Relaxed surfaces of CuSnF6 (P-1)

Miller indices refer to the conventional cell with roughly a = 5.1 Å, b = 5.2 Å, c = 5.4 Å, alpha = 62.5°, beta = 89.8°, gamma = 61.6°. A slab's termination, or an adsorbate's site, needn't be the most stable one. Unless it was free, the lattice is the bulk crystal's, which may come from another functional.

A (111) slab (6 Cu, 36 F and 6 Sn atoms), relaxed in r2SCAN+rVV10 with the first 20 atoms held:
48
Lattice="5.4629 0 0 0.5403 10.1538 0 0 0 25.1628" pbc="T T F"
F 4.143 0.468 10.758
F 1.473 1.6 10.787
F 4.414 5.545 10.758
F 1.743 6.677 10.787
F 2.428 4.006 12.017
F 2.698 9.082 12.017
F 5.068 3.126 12.056
F 5.338 8.203 12.056
Cu 1.239 2.256 12.581
Sn 4.105 4.795 12.581
Cu 1.509 7.333 12.581
Sn 4.376 9.872 12.581
F 0.05 0.507 13.145
F 2.873 1.386 13.107
F 0.32 5.584 13.145
F 3.143 6.463 13.107
F 1.005 2.912 14.376
F 3.797 4.045 14.405
F 1.275 7.989 14.376
F 4.067 9.122 14.405
F 1.657 2.799 7.101
F 1.927 7.875 7.101
F 2.686 0.483 8.376
F 2.956 5.56 8.376
F 5.44 1.057 8.453
F 5.71 6.133 8.453
Sn 1.634 2.112 8.866
Cu 4.5 4.641 8.927
Sn 1.904 7.189 8.866
Cu 4.77 9.718 8.927
F 3.364 3.067 9.266
F 3.635 8.144 9.266
F 0.566 3.699 9.447
F 0.836 8.776 9.447
F 1.911 0.814 15.716
F 2.182 5.891 15.716
F 4.576 1.445 15.897
F 4.846 6.522 15.897
Cu 3.71 4.948 16.236
Cu 3.981 10.025 16.236
Sn 0.843 2.401 16.296
Sn 1.114 7.478 16.296
F 2.501 3.456 16.71
F 2.771 8.533 16.71
F 5.255 4.029 16.787
F 5.525 9.106 16.787
F 0.821 1.714 18.061
F 1.091 6.791 18.061

A (111) slab (12 Cu, 72 F and 12 Sn atoms), relaxed in r2SCAN+rVV10:
96
Lattice="10.1681 0 0 -0.5806 10.9104 0 0 0 25.104" pbc="T T F"
F 5.947 2.98 7.612
F 5.656 8.435 7.612
F 0.929 0.309 7.654
F 0.639 5.764 7.654
F 8.652 2.653 8.063
F 8.361 8.109 8.063
F 3.413 0.745 8.183
F 8.191 5.438 8.156
F 3.123 6.201 8.183
F 7.901 10.894 8.156
F 3.518 3.484 8.515
F 3.228 8.939 8.515
Sn 9.801 1.323 8.886
Sn 4.75 2.006 8.901
Cu 7.108 4.095 8.942
Sn 9.511 6.779 8.886
Sn 4.459 7.461 8.901
Cu 6.818 9.551 8.942
F 5.898 0.424 8.988
Cu 1.804 4.86 8.959
F 5.608 5.879 8.988
Cu 1.514 10.315 8.959
F 1.023 2.688 9.051
F 0.733 8.144 9.051
F 6.175 2.911 10.026
F 0.158 5.308 9.969
F 5.885 8.366 10.026
F -0.133 10.763 9.969
F 9.037 1.906 10.632
F 8.747 7.361 10.632
F 3.942 1.82 10.716
F 2.611 4.624 10.69
F 7.68 4.805 10.681
F 3.651 7.275 10.716
F 2.321 10.079 10.69
F 7.389 10.26 10.681
F 1.334 1.09 12.075
F 6.364 1.072 12.126
F 0.297 3.795 12.072
F 1.044 6.545 12.075
F 6.074 6.527 12.126
F 0.007 9.25 12.072
F 5.29 3.882 12.177
F 5 9.338 12.177
Cu 9.69 2.127 12.522
Cu 9.399 7.582 12.522
Cu 4.581 2.168 12.581
Sn 1.906 4.875 12.552
Sn 6.99 4.875 12.552
Cu 4.29 7.623 12.581
Sn 1.616 10.33 12.552
Sn 6.7 10.33 12.552
F 8.98 0.413 12.926
F 8.69 5.868 12.926
F 3.805 0.5 13.032
F 2.768 3.206 13.03
F 7.906 3.223 12.978
F 3.515 5.956 13.032
F 2.478 8.661 13.03
F 7.616 8.678 12.978
F 0.16 2.475 14.388
F 6.3 4.944 14.423
F 1.2 5.126 14.415
F -0.13 7.93 14.388
F 6.01 10.399 14.423
F 0.91 10.581 14.415
F 5.233 2.389 14.472
F 4.943 7.844 14.472
F 8.095 1.383 15.078
F 3.654 4.442 15.135
F 7.805 6.838 15.078
F 3.364 9.897 15.135
F 3.079 1.606 16.053
F 8.372 3.87 16.116
Cu 2.007 4.889 16.145
F 2.788 7.061 16.053
F 8.082 9.325 16.116
Cu 1.717 10.344 16.145
Cu 7.162 0.199 16.162
Sn 9.52 2.288 16.202
Sn 4.469 2.971 16.218
Cu 6.872 5.654 16.162
Sn 9.23 7.743 16.202
Sn 4.178 8.426 16.218
F 0.583 0.811 16.589
F 0.293 6.266 16.589
F 0.688 3.549 16.921
F 5.789 4.311 16.948
F 0.398 9.004 16.921
F 5.498 9.766 16.948
F 5.618 1.641 17.041
F 5.328 7.096 17.041
F 3.173 3.985 17.45
F 2.883 9.44 17.45
F 8.323 1.314 17.492
F 8.033 6.77 17.492

A (111) slab with CuSn beyond the crystal's formula (8 Cu, 42 F and 8 Sn atoms, net moment 0.2 μB), relaxed in r2SCAN+rVV10:
58
Lattice="5.4629 0 0 0.5403 10.1538 0 0 0 26.2614" pbc="T T F"
F 5.454 2.846 6.515
F 3.369 9.804 6.898
F 3.002 4.562 7.147
Sn 4.955 8.587 7.544
Sn 4.514 3.593 7.973
F 5.711 5.201 7.998
F 3.481 7.057 8.048
F 0.18 0.173 8.082
Cu 1.967 6.03 8.195
Cu 1.965 0.648 8.286
F 3.377 1.997 8.259
F 0.524 2.907 9.313
F 1.133 7.578 9.379
F 4.076 9.263 9.378
F 3.678 4.251 9.628
F 1.599 0.711 10.364
F 4.331 1.373 10.792
F 1.798 5.533 10.853
F 4.667 6.486 10.924
Sn 0.568 2.184 11.243
Cu 3.808 9.739 11.207
Sn 0.932 7.25 11.362
Cu 3.504 4.767 11.477
F 2.269 2.971 11.708
F 2.667 8.083 11.705
F 5.614 8.988 11.794
F 5.166 3.818 11.929
F 2.955 0.186 13.026
F 0.451 1.299 13.003
F 0.762 6.583 13.236
F 3.265 5.47 13.259
F 4.014 2.951 14.332
F 4.106 7.935 14.468
F 1.447 3.797 14.553
F 1.59 8.84 14.557
Cu 0.212 2.002 14.784
Sn 3.325 9.673 14.9
Sn 3.148 4.584 15.019
Cu 0.449 7.183 15.054
F 4.513 0.282 15.338
F 1.919 1.235 15.408
F 4.849 5.396 15.469
F 2.117 6.058 15.898
F 5.501 2.518 16.634
F 3.192 3.862 16.949
F 5.644 7.659 16.883
F 3.124 9.345 16.883
F 0.339 4.772 18.003
Cu 1.752 6.121 17.976
Cu 1.749 0.739 18.067
F 3.537 6.596 18.18
F 0.776 9.866 18.214
F 3.468 1.568 18.263
Sn 4.665 3.176 18.288
Sn 4.765 8.335 18.717
F 0.715 2.207 19.115
F 0.888 7.119 19.363
F 3.725 3.923 19.747

A (111) slab with F2 beyond the crystal's formula (6 Cu, 38 F and 6 Sn atoms, net moment 1.8 μB), relaxed in r2SCAN+rVV10:
50
Lattice="5.4629 0 0 0.5403 10.1538 0 0 0 25.1628" pbc="T T F"
F 1.554 2.932 7.071
F 2.12 8.021 7.077
F 5.015 9.083 7.284
F 3.008 5.713 8.335
F 2.674 0.609 8.39
F 5.726 6.256 8.44
F 5.388 1.191 8.561
Sn 1.628 2.24 8.824
Sn 1.922 7.337 8.809
Cu 4.524 4.785 8.902
Cu 4.783 9.781 8.895
F 3.346 3.227 9.229
F 3.613 8.307 9.441
F 0.556 3.805 9.478
F 0.868 8.884 9.554
F 4.032 0.383 10.72
F 1.542 1.648 10.717
F 1.798 6.662 10.672
F 4.361 5.585 10.841
F 5.375 8.177 12.037
F 2.648 8.99 12.034
F 5.119 3.169 12.091
F 2.463 3.945 12.116
Sn 4.35 9.827 12.548
Cu 1.239 2.256 12.581
Sn 4.131 4.839 12.615
Cu 1.509 7.333 12.581
F 5.478 0.568 13.047
F 2.821 1.344 13.072
F 0.37 5.676 13.129
F 3.106 6.489 13.125
F 4.12 9.081 14.322
F 0.936 2.865 14.445
F 3.908 4.13 14.442
F 1.22 8.004 14.49
F 2.15 5.782 15.608
F 1.921 0.708 15.685
F 4.867 6.359 15.722
F 4.594 1.285 15.934
Sn 0.85 2.272 16.339
Cu 3.698 4.885 16.267
Cu 3.957 9.881 16.26
Sn 1.096 7.329 16.353
F 2.553 3.322 16.602
F 2.755 8.41 16.723
F 5.266 3.904 16.773
F 5.473 8.953 16.828
F 3.466 5.583 17.879
F 0.924 1.581 18.092
F 0.898 6.646 18.086

A (111) slab with F4 beyond the crystal's formula (6 Cu, 40 F and 6 Sn atoms), relaxed in r2SCAN+rVV10:
52
Lattice="5.4629 0 0 0.5403 10.1538 0 0 0 25.1628" pbc="T T F"
F 1.853 2.937 7.102
F 2.123 8.013 7.102
F 4.772 4.031 7.331
F 5.042 9.109 7.33
F 2.71 0.642 8.457
F 2.981 5.719 8.457
F 5.424 1.232 8.574
F 5.694 6.308 8.574
Sn 1.66 2.3 8.848
Sn 1.93 7.376 8.847
Cu 4.54 4.759 8.932
Cu 4.81 9.836 8.932
F 3.355 3.283 9.468
F 3.625 8.36 9.468
F 0.614 3.851 9.593
F 0.885 8.928 9.593
F 1.542 1.649 10.73
F 1.812 6.726 10.729
F 4.083 0.431 10.757
F 4.353 5.508 10.757
F 5.079 3.114 12.082
F 2.413 3.973 12.083
F 5.349 8.191 12.082
F 2.683 9.05 12.083
Cu 1.239 2.256 12.581
Sn 4.105 4.795 12.581
Cu 1.509 7.333 12.581
Sn 4.375 9.872 12.581
F 0.065 0.539 13.08
F 2.862 1.398 13.081
F 0.335 5.616 13.08
F 3.132 6.475 13.081
F 0.936 2.863 14.433
F 3.858 4.081 14.406
F 1.206 7.94 14.433
F 4.128 9.158 14.406
F 1.863 0.661 15.57
F 2.133 5.738 15.57
F 4.586 1.23 15.694
F 4.856 6.307 15.695
Cu 3.671 4.83 16.231
Cu 3.941 9.907 16.231
Sn 0.818 2.213 16.315
Sn 1.088 7.29 16.315
F 2.517 3.281 16.589
F 2.787 8.358 16.589
F 5.23 3.87 16.706
F 5.5 8.947 16.706
F 3.169 0.481 17.832
F 3.439 5.558 17.833
F 0.625 1.576 18.061
F 0.895 6.653 18.061
